Relaxed structures from a DFT study of N on Si's site at the stacking fault on (110) in MoSi2 (I4/mmm)

They can include metastable forms and reference structures, such as a clean host or a free molecule. Learned potentials proposed many of the starting structures, and made any amorphous part.

A guest at one site (Mo44NSi87), relaxed in r2SCAN:
132
Lattice="9.035 0 0 4.4965 7.8366 0 -2.2587 0 24.8242" pbc="T T T"
Si 1.104 0.649 1.182
Si 5.622 0.649 1.184
Mo 3.373 1.964 1.175
Mo 7.89 1.963 1.175
Si 5.641 3.277 1.18
Si 10.158 3.277 1.18
Si 3.353 4.568 1.183
Si 7.87 4.568 1.182
Mo 5.621 5.882 1.175
Mo 10.138 5.881 1.176
Si 7.889 7.195 1.181
Si 12.406 7.195 1.18
Mo -0.019 0.007 3.439
Mo 4.499 0.008 3.443
Si 2.251 1.32 3.447
Si 4.479 2.611 3.447
Si 8.996 2.611 3.449
Mo 2.231 3.926 3.444
Mo 6.748 3.925 3.439
Si 4.5 5.24 3.447
Si 6.768 1.32 3.45
Si 9.015 5.24 3.45
Si 6.729 6.53 3.45
Si 11.245 6.531 3.451
Si 1.088 0.655 5.703
Si 5.598 0.654 5.719
Mo 3.355 1.964 5.716
Mo 7.868 1.974 5.704
Si 5.627 3.283 5.715
Si 10.139 3.281 5.721
Si 3.334 4.573 5.707
Si 7.85 4.569 5.717
Mo 5.612 5.88 5.703
Mo 10.115 5.889 5.712
Si 7.873 7.201 5.728
Si 12.393 7.2 5.729
Mo 4.438 7.826 7.903
Mo 4.467 0.008 8.03
Si 2.213 1.32 7.968
Si 6.757 1.319 7.973
Si 4.451 2.619 7.993
Si 8.991 2.576 7.996
Mo 2.218 3.928 7.973
Mo 6.733 3.933 7.979
Si 4.492 5.239 7.967
Si 9.006 5.243 7.98
Si 11.237 6.539 7.978
Si 6.699 6.553 7.993
Si 5.658 0.632 10.226
Mo 7.84 1.999 10.221
Si 1.067 3.233 10.169
Si 5.617 3.258 10.22
Si 3.379 4.569 10.202
Si 7.912 4.579 10.203
Mo 5.616 5.91 10.204
Mo 10.169 5.869 10.224
Si 3.401 7.247 10.179
Mo 3.359 1.942 10.256
Si 7.774 7.23 10.282
N 1.627 0.259 10.864
Mo 1.165 1.926 12.339
Si 7.95 0.642 12.39
Mo 5.661 1.957 12.449
Si 3.398 3.277 12.423
Si 7.899 3.268 12.414
Si 10.202 4.538 12.399
Si 5.672 4.565 12.415
Mo 3.413 5.875 12.426
Mo 7.93 5.85 12.438
Si 5.695 7.179 12.43
Si 10.177 7.169 12.417
Si 3.503 0.629 12.488
Si 2.252 2.585 14.638
Si 0.052 1.303 14.653
Si 4.568 1.305 14.693
Si 6.786 2.598 14.671
Mo 4.529 3.907 14.669
Mo 9.053 3.904 14.657
Si 2.291 5.217 14.663
Si 6.805 5.214 14.674
Si 4.51 6.515 14.68
Si 9.042 6.51 14.678
Mo 6.791 7.822 14.661
Mo 11.315 7.83 14.659
Si -1.12 0.637 16.933
Si 3.395 0.637 16.944
Mo 1.149 1.947 16.93
Mo 5.667 1.951 16.934
Si 3.414 3.265 16.931
Si 7.937 3.265 16.934
Si 1.126 4.551 16.934
Si 5.641 4.554 16.939
Mo 3.394 5.869 16.933
Mo 7.913 5.871 16.93
Si 5.664 7.183 16.941
Si 10.187 7.184 16.938
Si 0.026 1.309 19.201
Si 4.543 1.309 19.204
Si 2.253 2.599 19.203
Si 6.771 2.6 19.205
Mo 4.521 3.913 19.199
Mo 9.039 3.914 19.199
Si 2.273 5.227 19.203
Si 6.791 5.227 19.203
Si 4.5 6.517 19.204
Si 9.019 6.518 19.204
Mo 6.77 7.831 19.201
Mo 11.288 7.832 19.201
Si -1.137 0.644 21.471
Si 3.38 0.644 21.472
Mo 1.131 1.957 21.467
Mo 5.648 1.957 21.467
Si 3.399 3.271 21.47
Si 7.917 3.271 21.471
Si 1.111 4.562 21.471
Si 5.628 4.562 21.471
Mo 3.379 5.875 21.467
Mo 7.897 5.875 21.466
Si 5.647 7.189 21.471
Si 10.165 7.189 21.47
Mo 2.257 0.001 23.734
Mo 6.774 0.001 23.734
Si 0.008 1.315 23.738
Si 4.525 1.315 23.738
Si 2.237 2.606 23.738
Si 6.754 2.606 23.738
Mo 4.505 3.92 23.734
Mo 9.023 3.919 23.734
Si 2.256 5.233 23.738
Si 6.773 5.233 23.738
Si 4.485 6.524 23.738
Si 9.002 6.524 23.739

A guest at one site (Mo44NSi87), relaxed in r2SCAN:
132
Lattice="9.035 0 0 4.4965 7.8366 0 -2.2587 0 24.8242" pbc="T T T"
Si 1.113 0.646 1.186
Si 5.63 0.647 1.19
Mo 3.382 1.96 1.186
Mo 7.897 1.96 1.181
Si 5.648 3.272 1.192
Si 10.166 3.272 1.187
Si 3.362 4.563 1.19
Si 7.875 4.562 1.195
Mo 5.629 5.876 1.181
Mo 10.145 5.877 1.183
Si 7.897 7.191 1.187
Si 12.414 7.19 1.184
Mo 4.49 7.834 3.432
Mo 4.513 0.003 3.454
Si 2.265 1.313 3.462
Si 6.78 1.318 3.459
Si 4.498 2.607 3.484
Si 9.01 2.604 3.451
Mo 2.246 3.915 3.454
Mo 6.76 3.917 3.455
Si 4.516 5.227 3.459
Si 9.03 5.231 3.453
Si 6.742 6.523 3.452
Si 11.262 6.524 3.45
Si 1.103 0.64 5.682
Si 5.643 0.662 5.72
Mo 3.379 1.96 5.731
Mo 7.911 1.952 5.702
Si 10.155 3.275 5.71
Si 3.383 4.568 5.723
Si 7.872 4.562 5.711
Mo 5.632 5.894 5.701
Mo 10.148 5.879 5.718
Si 7.891 7.184 5.713
Si 12.41 7.187 5.712
Si 5.631 3.264 5.838
Mo 4.512 0.014 7.99
Si 2.082 1.215 7.951
Si 6.707 1.397 7.969
N 3.586 2.083 7.999
Si 8.997 2.609 7.971
Mo 2.258 3.907 7.99
Mo 6.829 3.956 7.989
Si 4.557 5.113 7.974
Si 9.027 5.227 7.968
Si 6.737 6.514 7.966
Si 11.251 6.526 7.965
Mo 4.462 7.822 7.973
Si 5.581 3.251 10.066
Si 1.136 0.644 10.228
Si 5.689 0.659 10.207
Mo 3.388 1.968 10.171
Mo 7.918 1.954 10.236
Si 1.088 3.271 10.213
Si 3.428 4.576 10.194
Si 7.911 4.563 10.218
Mo 5.633 5.901 10.228
Mo 10.151 5.878 10.207
Si 3.348 7.188 10.204
Si 7.857 7.185 10.203
Si 3.406 0.646 12.409
Si 7.926 0.639 12.424
Mo 1.142 1.956 12.422
Mo 5.639 1.962 12.413
Si 3.373 3.271 12.4
Si 7.878 3.276 12.422
Si 5.655 4.542 12.378
Si 10.178 4.563 12.42
Mo 3.371 5.875 12.422
Mo 7.897 5.882 12.421
Si 5.614 7.187 12.432
Si 10.13 7.195 12.417
Mo 2.262 0 14.665
Mo 6.779 0.001 14.664
Si 0.015 1.312 14.673
Si 4.535 1.313 14.665
Si 2.241 2.609 14.67
Si 6.754 2.607 14.667
Mo 4.51 3.919 14.662
Mo 9.025 3.917 14.661
Si 2.264 5.229 14.671
Si 6.776 5.229 14.662
Si 4.486 6.522 14.672
Si 9.003 6.525 14.672
Si -1.145 0.644 16.938
Si 3.373 0.644 16.938
Mo 1.126 1.96 16.935
Mo 5.643 1.958 16.934
Si 3.397 3.275 16.935
Si 7.913 3.274 16.936
Si 1.103 4.562 16.938
Si 5.621 4.562 16.935
Mo 3.374 5.878 16.935
Mo 7.892 5.877 16.934
Si 5.645 7.192 16.937
Si 10.162 7.193 16.938
Mo 2.259 0 19.204
Mo 6.777 0 19.204
Si 0.011 1.314 19.206
Si 4.529 1.314 19.205
Si 2.239 2.604 19.206
Si 6.756 2.604 19.205
Mo 4.508 3.918 19.204
Mo 9.025 3.918 19.204
Si 2.259 5.232 19.206
Si 6.777 5.232 19.205
Si 4.487 6.522 19.206
Si 9.004 6.522 19.205
Si -1.144 0.646 21.475
Si 3.373 0.645 21.474
Mo 1.124 1.959 21.472
Mo 5.641 1.959 21.471
Si 3.392 3.273 21.475
Si 7.91 3.273 21.475
Si 1.104 4.564 21.475
Si 5.621 4.564 21.475
Mo 3.372 5.877 21.472
Mo 7.889 5.877 21.472
Si 5.64 7.191 21.475
Si 10.158 7.191 21.474
Mo 2.258 0 23.74
Mo 6.775 0 23.739
Si 0.009 1.314 23.745
Si 4.525 1.314 23.743
Si 2.238 2.605 23.745
Si 6.754 2.605 23.744
Mo 4.505 3.918 23.739
Mo 9.023 3.918 23.74
Si 2.257 5.231 23.744
Si 6.773 5.231 23.744
Si 4.485 6.522 23.744
Si 9.003 6.523 23.743

A guest at one site (Mo44NSi87), relaxed in r2SCAN:
132
Lattice="9.035 0 0 4.4965 7.8366 0 -2.2587 0 24.8242" pbc="T T T"
Si 1.119 0.648 1.217
Si 5.631 0.644 1.183
Mo 3.38 1.957 1.188
Mo 7.902 1.954 1.187
Si 5.65 3.271 1.187
Si 10.171 3.267 1.192
Si 3.362 4.562 1.183
Si 7.883 4.565 1.184
Mo 5.628 5.88 1.187
Mo 10.145 5.874 1.164
Si 7.896 7.194 1.192
Si 12.415 7.189 1.195
Si 6.774 1.314 3.444
Si 4.497 2.603 3.442
Mo 2.251 3.936 3.432
Mo 6.769 3.919 3.449
Si 4.512 5.22 3.444
Si 9.029 5.228 3.447
Si 11.255 6.517 3.418
Mo 9.031 7.829 3.431
Si 9.038 2.611 3.455
Si 6.764 6.538 3.454
Mo 4.497 7.835 3.468
Si 2.251 1.303 3.57
N 0.222 0.126 5.739
Si 5.619 0.647 5.705
Mo 7.916 1.941 5.714
Mo 3.455 1.999 5.707
Si 10.213 3.154 5.702
Si 5.647 3.267 5.702
Si 3.358 4.549 5.706
Si 7.873 4.561 5.702
Mo 5.624 5.899 5.714
Mo 10.122 5.862 5.708
Si 12.245 7.091 5.67
Si 7.819 7.286 5.701
Si 2.252 1.302 7.837
Mo 0.004 0.003 7.959
Si 6.775 1.312 7.963
Si 4.492 2.608 7.963
Si 9.037 2.618 7.952
Mo 2.252 3.937 7.985
Mo 6.77 3.92 7.971
Si 4.513 5.217 7.96
Si 9.033 5.228 7.959
Si 6.767 6.539 7.953
Si 11.256 6.522 7.974
Mo 9.031 7.831 7.987
Si 5.663 0.647 10.206
Si 1.163 0.653 10.164
Mo 3.382 1.959 10.208
Mo 7.902 1.956 10.202
Si 1.107 3.269 10.198
Si 5.618 3.272 10.203
Si 3.395 4.563 10.203
Si 7.918 4.566 10.205
Mo 5.63 5.881 10.2
Mo 10.147 5.877 10.229
Si 3.343 7.189 10.193
Si 7.865 7.195 10.198
Si 3.401 0.647 12.417
Si 7.921 0.648 12.416
Mo 1.122 1.957 12.417
Mo 5.642 1.961 12.422
Si 3.363 3.27 12.415
Si 7.88 3.271 12.417
Si 5.65 4.569 12.419
Si 10.17 4.56 12.421
Mo 3.376 5.877 12.42
Mo 7.885 5.879 12.421
Si 5.611 7.195 12.407
Si 10.126 7.194 12.422
Mo 2.259 0.001 14.666
Mo 6.776 0.001 14.664
Si 0.013 1.312 14.671
Si 4.529 1.313 14.673
Si 2.235 2.606 14.671
Si 6.752 2.608 14.674
Mo 4.506 3.919 14.665
Mo 9.025 3.919 14.664
Si 2.261 5.231 14.672
Si 6.778 5.231 14.672
Si 4.485 6.526 14.67
Si 9.001 6.526 14.673
Si -1.147 0.645 16.94
Si 3.37 0.645 16.939
Mo 1.123 1.96 16.936
Mo 5.641 1.959 16.936
Si 3.394 3.274 16.94
Si 7.912 3.275 16.941
Si 1.101 4.563 16.94
Si 5.618 4.563 16.94
Mo 3.372 5.878 16.935
Mo 7.889 5.878 16.936
Si 5.642 7.193 16.939
Si 10.16 7.193 16.94
Mo 2.258 0 19.205
Mo 6.776 0 19.205
Si 0.01 1.314 19.209
Si 4.527 1.314 19.208
Si 2.237 2.604 19.208
Si 6.755 2.604 19.208
Mo 4.506 3.918 19.205
Mo 9.024 3.918 19.205
Si 2.258 5.233 19.208
Si 6.776 5.232 19.208
Si 4.485 6.523 19.208
Si 9.003 6.523 19.208
Si -1.144 0.645 21.479
Si 3.372 0.645 21.477
Mo 1.123 1.959 21.472
Mo 5.641 1.959 21.473
Si 3.391 3.272 21.477
Si 7.91 3.272 21.477
Si 1.104 4.563 21.477
Si 5.621 4.563 21.476
Mo 3.372 5.877 21.473
Mo 7.89 5.877 21.472
Si 5.64 7.191 21.477
Si 10.159 7.191 21.478
Mo 2.258 0 23.738
Mo 6.777 0 23.743
Si 0.009 1.312 23.75
Si 4.527 1.312 23.744
Si 6.758 2.603 23.747
Mo 4.506 3.917 23.741
Mo 9.025 3.916 23.738
Si 2.257 5.232 23.744
Si 6.774 5.231 23.741
Si 4.487 6.524 23.747
Si 9.005 6.523 23.743
Si 2.235 2.602 23.752

A guest at one site (Mo44NSi87), relaxed in r2SCAN:
132
Lattice="9.035 0 0 4.4965 7.8366 0 -2.2587 0 24.8242" pbc="T T T"
N 0.237 0.137 1.178
Si 5.622 0.648 1.175
Mo 7.917 1.94 1.176
Mo 3.454 2 1.176
Si 10.21 3.155 1.175
Si 5.644 3.268 1.175
Si 3.361 4.553 1.175
Si 7.877 4.561 1.175
Mo 5.623 5.901 1.176
Mo 10.122 5.862 1.176
Si 12.252 7.095 1.172
Si 7.818 7.285 1.175
Si 2.251 1.302 3.308
Mo 0.001 0 3.416
Si 6.773 1.314 3.436
Si 4.495 2.603 3.436
Si 9.039 2.614 3.425
Mo 6.77 3.92 3.435
Si 4.511 5.22 3.436
Si 9.031 5.229 3.431
Si 6.766 6.538 3.426
Mo 2.252 3.936 3.45
Si 11.259 6.52 3.451
Mo 9.032 7.83 3.451
Si 1.119 0.647 5.659
Si 5.63 0.643 5.693
Mo 3.381 1.958 5.697
Mo 7.903 1.953 5.697
Si 5.652 3.272 5.691
Si 10.173 3.269 5.685
Si 3.36 4.562 5.693
Si 7.882 4.564 5.693
Mo 5.628 5.881 5.697
Mo 10.145 5.875 5.718
Si 7.899 7.196 5.686
Si 12.416 7.189 5.683
Si 4.491 2.604 7.949
Mo 0.001 0 7.968
Mo 4.517 0 7.974
Si 2.27 1.31 7.95
Si 6.789 1.31 7.956
Si 9.014 2.605 7.953
Mo 2.249 3.916 7.974
Mo 6.765 3.917 7.969
Si 4.519 5.229 7.956
Si 9.036 5.229 7.958
Si 6.743 6.527 7.953
Si 11.261 6.525 7.957
Si 1.146 0.647 10.207
Si 5.662 0.646 10.209
Mo 3.383 1.959 10.215
Mo 7.901 1.959 10.213
Si 1.103 3.27 10.209
Si 5.619 3.27 10.208
Si 3.394 4.564 10.209
Si 7.911 4.564 10.21
Mo 5.632 5.877 10.213
Mo 10.149 5.877 10.215
Si 3.352 7.189 10.207
Si 7.868 7.189 10.209
Si 3.403 0.646 12.428
Si 7.92 0.646 12.428
Mo 1.123 1.959 12.427
Mo 5.641 1.959 12.427
Si 3.362 3.272 12.428
Si 7.879 3.271 12.428
Si 5.651 4.565 12.428
Si 10.169 4.564 12.429
Mo 3.372 5.877 12.427
Mo 7.889 5.877 12.428
Si 5.61 7.19 12.427
Si 10.128 7.19 12.428
Mo 2.259 0 14.671
Mo 6.776 0 14.671
Si 0.012 1.312 14.684
Si 4.53 1.312 14.683
Si 2.235 2.607 14.683
Si 6.753 2.607 14.683
Mo 4.506 3.918 14.671
Mo 9.024 3.919 14.671
Si 2.26 5.23 14.683
Si 6.778 5.23 14.683
Si 4.483 6.525 14.683
Si 9.001 6.525 14.683
Mo 1.123 1.959 16.941
Mo 5.641 1.96 16.942
Si 5.619 4.562 16.949
Mo 3.372 5.877 16.942
Mo 7.89 5.878 16.941
Si -1.147 0.644 16.952
Si 3.37 0.644 16.95
Si 3.393 3.273 16.951
Si 7.912 3.274 16.95
Si 1.101 4.562 16.95
Si 5.642 7.193 16.95
Si 10.161 7.193 16.952
Mo 2.257 0.001 19.208
Mo 6.777 0.001 19.213
Si 0.009 1.314 19.222
Si 4.527 1.313 19.216
Si 2.234 2.602 19.224
Si 6.757 2.604 19.219
Mo 4.506 3.918 19.212
Mo 9.024 3.917 19.208
Si 2.258 5.233 19.216
Si 6.775 5.232 19.214
Si 4.486 6.525 19.219
Si 9.004 6.523 19.216
Si -1.139 0.649 21.514
Si 3.372 0.645 21.48
Mo 1.122 1.958 21.481
Mo 5.643 1.954 21.481
Si 3.391 3.272 21.483
Si 7.912 3.268 21.488
Si 1.103 4.564 21.48
Si 5.625 4.566 21.48
Mo 3.369 5.881 21.481
Mo 7.886 5.875 21.459
Si 5.637 7.195 21.488
Si 10.154 7.189 21.49
Si 4.513 1.314 23.738
Si 2.237 2.604 23.738
Si 6.78 2.614 23.749
Mo 4.51 3.92 23.742
Mo 9.027 3.937 23.726
Si 2.251 5.22 23.738
Si 6.771 5.229 23.743
Si 4.507 6.538 23.749
Si 9 6.52 23.721
Mo 6.773 7.83 23.726
Mo 6.776 0 23.76
Si -0.009 1.303 23.865

A guest at one site (Mo44NSi87), relaxed in r2SCAN:
132
Lattice="9.035 0 0 4.4965 7.8366 0 -2.2587 0 24.8242" pbc="T T T"
Si 5.633 3.262 1.045
Si 1.11 0.643 1.189
Si 5.653 0.661 1.162
Mo 3.383 1.959 1.151
Mo 7.918 1.952 1.186
Si 10.155 3.273 1.173
Si 3.387 4.574 1.162
Si 7.879 4.563 1.173
Mo 5.634 5.896 1.186
Mo 10.152 5.879 1.169
Si 7.893 7.179 1.173
Si 12.413 7.188 1.167
Mo 4.515 0.003 3.43
Si 2.266 1.311 3.42
Si 6.784 1.318 3.422
Si 4.502 2.607 3.397
Si 9.014 2.603 3.431
Mo 2.25 3.913 3.43
Mo 6.764 3.917 3.43
Si 4.52 5.227 3.422
Si 9.034 5.231 3.428
Si 6.744 6.522 3.431
Si 11.266 6.524 3.431
Mo 4.493 7.834 3.452
Si 1.113 0.644 5.694
Si 5.63 0.646 5.691
Mo 3.384 1.959 5.7
Mo 7.899 1.959 5.706
Si 5.652 3.273 5.688
Si 10.171 3.272 5.694
Si 3.363 4.561 5.691
Si 7.875 4.56 5.686
Mo 5.631 5.875 5.706
Mo 10.148 5.876 5.702
Si 7.901 7.192 5.694
Si 12.418 7.191 5.696
Si 2.272 1.311 7.958
Si 6.788 1.311 7.959
Si 4.494 2.606 7.958
Si 9.012 2.606 7.96
Mo 2.248 3.918 7.973
Mo 6.765 3.917 7.974
Si 4.519 5.228 7.96
Si 9.036 5.228 7.959
Si 6.743 6.523 7.96
Si 11.26 6.524 7.96
Mo 4.496 7.835 7.975
Mo 9.014 7.835 7.973
Si 1.145 0.646 10.214
Si 5.662 0.646 10.214
Mo 3.383 1.959 10.217
Mo 7.901 1.958 10.217
Si 1.103 3.271 10.213
Si 5.62 3.271 10.213
Si 3.393 4.564 10.214
Si 7.911 4.564 10.214
Mo 5.631 5.877 10.217
Mo 10.149 5.877 10.217
Si 3.351 7.189 10.214
Si 7.869 7.189 10.213
Si 3.403 0.646 12.433
Si 7.921 0.646 12.434
Mo 1.123 1.959 12.431
Mo 5.641 1.959 12.43
Si 3.361 3.271 12.434
Si 7.879 3.271 12.433
Si 5.651 4.564 12.434
Si 10.169 4.565 12.434
Mo 3.372 5.877 12.43
Mo 7.889 5.877 12.43
Si 5.61 7.189 12.433
Si 10.127 7.19 12.433
Mo 2.259 0 14.674
Mo 6.776 0 14.673
Si 0.013 1.312 14.689
Si 4.529 1.312 14.687
Si 2.236 2.607 14.69
Si 6.753 2.607 14.688
Mo 4.506 3.918 14.673
Mo 9.024 3.919 14.675
Si 2.26 5.229 14.688
Si 6.777 5.229 14.688
Si 4.484 6.524 14.688
Si 9.001 6.525 14.687
Mo 1.125 1.96 16.947
Mo 5.64 1.96 16.941
Mo 3.372 5.876 16.941
Mo 7.889 5.877 16.945
Si -1.146 0.645 16.953
Si 3.371 0.647 16.956
Si 3.393 3.273 16.959
Si 7.912 3.273 16.954
Si 1.104 4.562 16.956
Si 5.616 4.561 16.961
Si 5.642 7.193 16.954
Si 10.159 7.192 16.951
Mo 2.255 0.004 19.217
Si 0.007 1.312 19.227
Si 4.525 1.319 19.225
Si 6.755 2.603 19.217
Mo 4.505 3.917 19.217
Mo 9.026 3.914 19.217
Si 2.261 5.228 19.225
Si 6.775 5.232 19.219
Si 4.485 6.522 19.217
Si 9.007 6.525 19.217
Mo 11.269 7.834 19.195
Si 2.243 2.608 19.251
Si -1.148 0.643 21.459
Si 3.394 0.661 21.485
Mo 1.124 1.959 21.496
Mo 5.659 1.952 21.461
Si 7.896 3.273 21.475
Si 1.128 4.574 21.485
Si 5.62 4.563 21.474
Mo 3.375 5.896 21.461
Mo 7.893 5.879 21.478
Si 5.634 7.179 21.474
Si 10.154 7.189 21.479
Si 3.374 3.262 21.602
Mo 2.251 0.024 23.736
Si -0.155 1.218 23.736
Si 4.446 1.408 23.736
N 1.361 2.096 23.736
Si 6.746 2.608 23.736
Mo 9.041 3.899 23.736
Mo 4.578 3.959 23.736
Si 2.299 5.115 23.736
Si 6.768 5.227 23.736
Si 4.485 6.512 23.736
Si 9.001 6.521 23.736
Mo 11.246 7.821 23.736
